Relaxed structures: Pbam PbZrO3(100) on F-43m CdTe(110)

1 cell of PbZrO3(100) on 3 of CdTe(110), with [001] along [1-1-2]; the film is strained by −2.4% and −4.2% in the plane and +3.3% along its normal. The learned potential PET-MAD placed the film on the substrate, for up to three pairs of terminations. DFT then relaxed up to 6 Å on each side of the interface, with the rest of the substrate held and the rest of the film rigid, and the same atoms of each slab alone.

The strained slab of Pbam PbZrO3(100) alone (84 O, 28 Pb and 28 Zr atoms), relaxed in r2SCAN+rVV10:
140
Lattice="4.6152 6.5269 0 -9.2304 6.5269 0 0 0 35.84" pbc="T T F"
O -5.142 6.63 6.788
O -2.751 9.836 6.867
Zr -6.213 4.969 7.461
Zr -3.934 8.196 7.46
Pb -5.345 11.657 7.625
Pb -2.479 4.739 7.696
O -4.831 4.309 8.613
O -2.855 7.116 8.616
O -7.514 5.677 8.716
O -5.04 9.196 8.706
O 3.818 6.887 8.946
O -2.422 2.934 9.032
O 2.209 4.625 8.952
O -0.757 5.296 9.026
Pb 1.881 6.566 10.12
O -0.543 8.274 10.145
O -7.699 8.437 10.245
Pb -0.564 3.397 10.306
Zr -8.529 6.606 10.312
Zr -6.251 9.832 10.315
Zr -3.921 3.308 10.379
Zr -1.603 6.586 10.375
Pb -2.676 9.781 10.543
O -3.108 5.191 10.64
Pb -4.957 6.499 10.713
O -4.695 11.209 10.745
O -5.427 4.188 11.611
O -2.931 7.711 11.613
O -0.74 0.647 11.8
O 1.968 4.47 11.805
O -2.8 2.698 11.97
O -0.652 5.731 11.967
O -7.356 6.193 12.022
O -5.465 8.86 12.019
Pb -5.092 11.492 13.022
O -3.067 10.059 13.058
O -4.79 6.38 13.193
Zr -1.647 1.713 13.31
Zr 0.659 4.975 13.312
Pb -7.313 8.166 13.302
Zr -6.262 4.977 13.426
Zr -3.955 8.238 13.423
O -0.176 3.117 13.551
Pb -0.532 8.263 13.621
Pb -2.765 4.955 13.662
O 1.532 6.806 13.687
O -5.167 3.878 14.737
O -2.554 7.561 14.731
O -2.58 2.81 14.892
O -0.692 5.489 14.887
O -7.294 5.945 14.888
O -5.21 8.883 14.89
O -0.716 0.738 15.034
O 1.894 4.425 15.033
Pb -0.508 3.352 16.111
Pb 1.874 6.573 16.145
O -0.191 8.022 16.087
O -3.099 5.185 16.218
Zr -8.554 6.591 16.349
Zr -6.246 9.852 16.347
Zr -3.936 3.33 16.459
Zr -1.63 6.591 16.46
O -7.714 8.447 16.584
Pb -5.127 6.612 16.693
Pb -2.743 9.835 16.66
O -4.805 11.283 16.726
O -5.331 4.008 17.771
O -2.726 7.687 17.773
O -2.682 2.685 17.927
O -0.601 5.62 17.924
O -7.194 6.079 17.919
O -5.31 8.753 17.925
O -0.556 0.614 18.069
O 2.055 4.296 18.074
Pb -7.382 8.218 19.145
O -3.081 10.07 19.118
Pb -5.15 11.522 19.184
O -4.79 6.38 19.265
Zr -1.647 1.713 19.383
Zr 0.659 4.975 19.384
Zr -6.262 4.977 19.498
Zr -3.955 8.238 19.495
O -0.176 3.117 19.623
Pb -2.765 4.955 19.734
Pb -0.532 8.263 19.693
O 1.532 6.806 19.759
O -5.167 3.878 20.809
O -2.554 7.561 20.803
O -2.58 2.81 20.964
O -0.692 5.489 20.959
O -7.294 5.945 20.96
O -5.21 8.883 20.962
O -0.716 0.738 21.106
O 1.894 4.425 21.105
Pb -0.508 3.352 22.183
Pb 1.874 6.573 22.217
O -0.191 8.022 22.159
O -3.099 5.185 22.29
Zr -8.554 6.591 22.421
Zr -6.246 9.852 22.419
Zr -3.936 3.33 22.531
Zr -1.63 6.591 22.532
O -7.714 8.447 22.656
Pb -2.743 9.835 22.732
Pb -5.127 6.612 22.765
O -4.805 11.283 22.798
O -2.68 2.584 23.919
O -0.512 5.656 23.922
O -7.108 6.015 23.896
O -5.225 8.681 23.899
O -5.275 3.9 23.969
O -2.618 7.666 23.964
O -0.416 0.591 24.193
O 2.123 4.177 24.196
O -0.184 3.121 25.146
Pb -7.542 8.331 25.127
O -3.173 10.13 25.064
Pb -5.21 11.569 25.25
Zr -1.669 1.72 25.477
Zr -6.275 4.979 25.538
Zr 0.643 4.99 25.479
O -4.831 6.407 25.504
Zr -3.963 8.244 25.533
Pb -2.702 4.906 25.573
O 1.83 6.593 25.73
Pb -0.498 8.249 25.755
O -2.525 3.004 26.845
O -0.851 5.353 26.849
O -2.462 7.919 26.895
O -0.862 10.198 26.902
O -7.437 5.651 27.148
O -0.432 1.202 27.23
O 1.555 3.989 27.22
O -4.97 9.114 27.159
Pb -0.823 3.562 28.193
Pb -2.521 9.655 28.253
Zr -8.573 6.638 28.373
Zr -6.293 9.857 28.373
O -5.134 11.515 28.961
O -7.37 8.2 29.058

The interface (30 Cd, 84 O, 28 Pb, 30 Te and 28 Zr atoms), relaxed in r2SCAN+rVV10:
200
Lattice="4.6152 6.5269 0 -9.2304 6.5269 0 0 0 60.48" pbc="T T F"
Te -4.618 5.041 7.575
Te -0.002 5.041 7.575
Te -4.618 11.568 7.575
Cd -2.311 3.733 8.381
Cd 2.304 3.733 8.381
Cd -2.311 10.26 8.381
Cd -4.616 6.459 9.995
Cd -0.001 6.459 9.995
Cd -4.616 12.986 9.995
Te -6.926 8.105 10.123
Te -2.31 8.105 10.123
Te 2.305 8.106 10.123
Cd -2.308 3.264 12.386
Cd 2.308 3.264 12.386
Te -4.615 4.895 12.386
Te 0 4.895 12.386
Cd -2.308 9.79 12.386
Te -4.615 11.422 12.386
Cd 0 0 14.693
Te -2.308 1.632 14.693
Cd -4.615 6.527 14.693
Cd 0 6.527 14.693
Te -6.923 8.159 14.693
Te -2.308 8.159 14.693
Cd -2.308 3.264 17.001
Cd 2.308 3.264 17.001
Te -4.615 4.895 17.001
Te 0 4.895 17.001
Cd -2.308 9.79 17.001
Te -4.615 11.422 17.001
Cd 0 0 19.308
Te -2.308 1.632 19.308
Cd -4.615 6.527 19.308
Cd 0 6.527 19.308
Te -6.923 8.159 19.308
Te -2.308 8.159 19.308
Cd -2.308 3.264 21.616
Cd 2.308 3.263 21.616
Te -4.615 4.895 21.616
Te 0 4.895 21.616
Cd -2.308 9.79 21.616
Te -4.615 11.422 21.616
Cd 0 0 23.924
Te -2.308 1.632 23.924
Cd -4.615 6.527 23.924
Cd 0 6.527 23.924
Te -6.923 8.159 23.924
Te -2.308 8.159 23.924
Cd -2.334 3.253 26.199
Te -4.649 4.846 26.18
Te -0.006 4.84 26.186
Cd -6.862 9.815 26.235
Cd -2.38 9.736 26.291
Te -4.587 11.487 26.288
Cd -4.441 6.883 28.016
Cd -0.045 6.9 28.024
Cd 0.149 0.281 28.424
Te -2.31 1.707 28.477
Te -6.732 8.303 28.57
Te -2.262 8.373 28.759
O -0.074 0.568 30.625
O 1.816 4.325 30.81
Zr 0.89 2.505 31.217
Zr 3.025 5.873 31.396
Pb -0.615 5.973 31.549
Pb -3.008 3.049 31.567
O -0.772 3.224 31.882
O 1.767 7.102 32.193
Pb -3.155 8.165 32.373
O -2.53 5.223 32.548
O -0.893 7.948 32.733
O -5.385 6.392 32.804
O -2.611 10.351 32.783
O -7.476 8.605 32.851
O -5.394 11.652 32.959
Pb -5.29 4.448 33.785
O -0.092 5.605 33.778
O -2.887 2.733 33.878
Zr -6.193 7.55 34.134
Zr 0.524 7.591 34.221
O -4.622 8.888 34.175
Zr -3.939 10.845 34.204
Zr -1.731 4.425 34.283
Pb -0.583 1.112 34.394
Pb 1.821 4.286 34.557
O -7.815 6.236 34.573
O -0.427 3.304 35.417
O 2 6.72 35.393
O -2.6 5.272 35.796
O -5.354 6.429 35.761
O -0.499 8.166 35.813
O -2.57 10.379 35.77
O -7.078 8.623 35.864
O -5.235 11.241 35.867
O -0.339 0.931 36.812
Pb -7.391 5.961 36.901
O 1.486 4.539 37.035
Pb -5.202 9.253 37.13
Zr -3.962 5.946 37.152
Zr -1.655 9.208 37.154
Zr 0.654 2.683 37.268
Zr 2.959 5.945 37.264
O -3.128 7.801 37.392
Pb -2.773 2.654 37.463
O -4.835 4.114 37.529
Pb -0.532 5.972 37.504
O -0.747 3.349 38.579
O 1.854 7.04 38.573
O -2.617 5.432 38.734
O -0.72 8.105 38.729
O -7.319 8.559 38.73
O -5.245 11.504 38.732
O -5.191 6.499 38.876
O -2.585 10.189 38.875
O -3.114 2.895 39.928
Pb -5.169 4.359 39.987
Pb -2.796 7.567 39.953
O -0.204 5.734 40.06
Zr -6.291 7.587 40.191
Zr -3.986 10.85 40.189
Zr -1.675 4.327 40.301
Zr 0.632 7.588 40.302
O -4.821 8.997 40.426
Pb -0.554 1.093 40.502
Pb 1.817 4.298 40.535
O -7.732 6.158 40.568
O -0.57 3.237 41.613
O 2.03 6.92 41.615
O -2.701 5.294 41.768
O -0.627 8.235 41.766
O -7.227 8.698 41.761
O -5.334 11.367 41.767
O -5.362 6.609 41.911
O -2.761 10.297 41.916
O -0.22 0.853 42.96
Pb -7.392 5.913 43.026
Pb -5.148 9.235 42.987
O 1.486 4.539 43.107
Zr -3.962 5.946 43.224
Zr -1.655 9.208 43.226
Zr 0.654 2.683 43.34
Zr 2.959 5.945 43.337
Pb -2.773 2.654 43.535
O -3.128 7.801 43.464
O -4.835 4.114 43.601
Pb -0.532 5.972 43.576
O 1.854 7.04 44.645
O -0.747 3.349 44.651
O -2.617 5.432 44.806
O -0.72 8.105 44.801
O -7.319 8.559 44.802
O -5.245 11.504 44.804
O -5.191 6.499 44.948
O -2.585 10.189 44.947
O -3.114 2.895 46
Pb -2.796 7.567 46.025
Pb -5.169 4.359 46.059
O -0.204 5.734 46.132
Zr -6.291 7.587 46.263
Zr -3.986 10.85 46.261
Zr -1.675 4.327 46.373
Zr 0.632 7.588 46.374
O -4.821 8.997 46.498
Pb -0.554 1.093 46.573
Pb 1.817 4.298 46.607
O -7.732 6.158 46.64
O -0.631 3.208 47.675
O 2.037 6.979 47.674
O -2.721 5.333 47.831
O -0.668 8.24 47.827
O -7.262 8.707 47.768
O -5.366 11.392 47.768
O -5.356 6.675 48.036
O -2.82 10.273 48.042
O -0.213 0.845 48.974
Pb -5.189 9.265 48.977
O 1.497 4.53 49.109
Pb -7.404 5.928 49.052
Zr -3.896 5.951 49.305
Zr -1.641 9.137 49.301
Zr 0.592 2.703 49.405
Zr 2.916 5.994 49.402
O -3.228 7.87 49.644
O -5.023 4.243 49.733
Pb -2.714 2.612 49.768
Pb -0.427 5.88 49.986
O -0.782 3.426 50.592
O 1.787 7.052 50.595
O -7.348 8.448 50.798
O -5.147 11.561 50.794
O -2.71 5.516 50.95
O -0.838 8.178 50.954
O -5.201 6.528 51.284
O -2.627 10.176 51.288
Pb -5.088 4.275 51.984
Pb -2.7 7.495 52.029
Zr -6.427 7.663 52.26
Zr -4.105 10.957 52.263
O -5.161 9.233 52.843
O -7.602 6.064 52.933

The strained slab of Pbam PbZrO3(100) alone (84 O, 28 Pb and 28 Zr atoms), relaxed in r2SCAN+rVV10:
140
Lattice="4.6152 6.5269 0 -9.2304 6.5269 0 0 0 35.84" pbc="T T F"
O -0.314 0.896 6.808
O 1.9 4.248 6.805
Zr 0.845 2.54 7.399
Zr 3.045 5.881 7.452
Pb -2.771 2.97 7.654
Pb -0.657 6.016 7.691
O -0.64 3.391 8.305
O 1.683 6.955 8.304
Pb -3.157 8.282 8.414
O -2.623 5.118 8.649
O -5.339 6.433 8.905
O -0.934 7.982 8.857
O -2.563 10.415 8.872
O -7.415 8.59 8.957
O -5.331 11.665 9.001
Pb -5.194 4.494 9.834
O -2.865 2.676 9.895
O -0.172 5.661 9.956
Zr -6.149 7.575 10.249
O -4.557 8.907 10.223
Zr 0.509 7.6 10.334
Zr -3.898 10.883 10.299
Zr -1.717 4.397 10.38
Pb -0.564 1.097 10.514
Pb 1.833 4.315 10.655
O -7.772 6.254 10.693
O -0.438 3.275 11.542
O 1.999 6.75 11.517
O -2.627 5.215 11.9
O -5.334 6.472 11.885
O -0.477 8.199 11.931
O -7.047 8.684 11.947
O -2.608 10.382 11.913
O -5.257 11.259 11.925
O -0.293 0.917 12.933
Pb -7.361 5.965 13.023
O 1.501 4.549 13.142
Pb -5.172 9.28 13.229
Zr -3.947 5.957 13.26
Zr -1.64 9.218 13.262
Zr 0.669 2.693 13.375
Zr 2.974 5.955 13.372
O -3.113 7.811 13.5
Pb -2.758 2.664 13.571
O -4.819 4.125 13.636
Pb -0.517 5.983 13.612
O -0.731 3.359 14.687
O 1.869 7.05 14.68
O -2.601 5.442 14.842
O -0.705 8.115 14.837
O -7.304 8.57 14.838
O -5.23 11.514 14.839
O -5.176 6.51 14.983
O -2.57 10.199 14.982
O -3.099 2.905 16.036
Pb -5.154 4.369 16.095
Pb -2.781 7.577 16.06
O -0.189 5.745 16.167
Zr -6.275 7.597 16.299
Zr -3.97 10.86 16.297
Zr -1.66 4.337 16.408
Zr 0.647 7.598 16.41
O -4.806 9.008 16.534
Pb -0.539 1.103 16.609
Pb 1.833 4.308 16.642
O -7.717 6.169 16.675
O -0.555 3.248 17.721
O 2.046 6.93 17.723
O -2.685 5.304 17.876
O -0.612 8.245 17.873
O -7.212 8.709 17.868
O -5.318 11.377 17.874
O -5.346 6.619 18.018
O -2.745 10.307 18.023
O -0.205 0.863 19.068
Pb -7.377 5.923 19.133
Pb -5.132 9.245 19.094
O 1.501 4.549 19.214
Zr -3.947 5.957 19.332
Zr -1.64 9.218 19.334
Zr 0.669 2.693 19.447
Zr 2.974 5.955 19.444
Pb -2.758 2.664 19.643
O -3.113 7.811 19.572
O -4.819 4.125 19.708
Pb -0.517 5.983 19.683
O -0.731 3.359 20.759
O 1.869 7.05 20.752
O -2.601 5.442 20.914
O -0.705 8.115 20.909
O -7.304 8.57 20.91
O -5.23 11.514 20.911
O -5.176 6.51 21.055
O -2.57 10.199 21.054
O -3.099 2.905 22.108
Pb -2.781 7.577 22.132
Pb -5.154 4.369 22.166
O -0.189 5.745 22.239
Zr -6.275 7.597 22.37
Zr -3.97 10.86 22.369
Zr -1.66 4.337 22.48
Zr 0.647 7.598 22.482
O -4.806 9.008 22.606
Pb -0.539 1.103 22.681
Pb 1.833 4.308 22.714
O -7.717 6.169 22.747
O -0.615 3.219 23.782
O 2.052 6.99 23.782
O -2.706 5.343 23.938
O -0.653 8.25 23.934
O -7.247 8.718 23.876
O -5.35 11.402 23.875
O -5.341 6.686 24.143
O -2.805 10.283 24.149
O -0.198 0.855 25.081
Pb -5.174 9.275 25.085
O 1.512 4.54 25.217
Pb -7.389 5.939 25.159
Zr -3.881 5.961 25.413
Zr -1.626 9.147 25.409
Zr 0.608 2.713 25.512
Zr 2.931 6.005 25.509
O -5.008 4.253 25.841
O -3.213 7.88 25.752
Pb -2.699 2.622 25.875
Pb -0.412 5.891 26.093
O -0.767 3.436 26.699
O 1.802 7.062 26.703
O -7.333 8.458 26.905
O -5.131 11.571 26.901
O -2.695 5.527 27.058
O -0.823 8.188 27.061
O -5.185 6.538 27.391
O -2.612 10.186 27.395
Pb -5.073 4.285 28.091
Pb -2.684 7.505 28.136
Zr -6.412 7.673 28.368
Zr -4.09 10.967 28.37
O -7.586 6.074 29.041
O -5.146 9.243 28.951
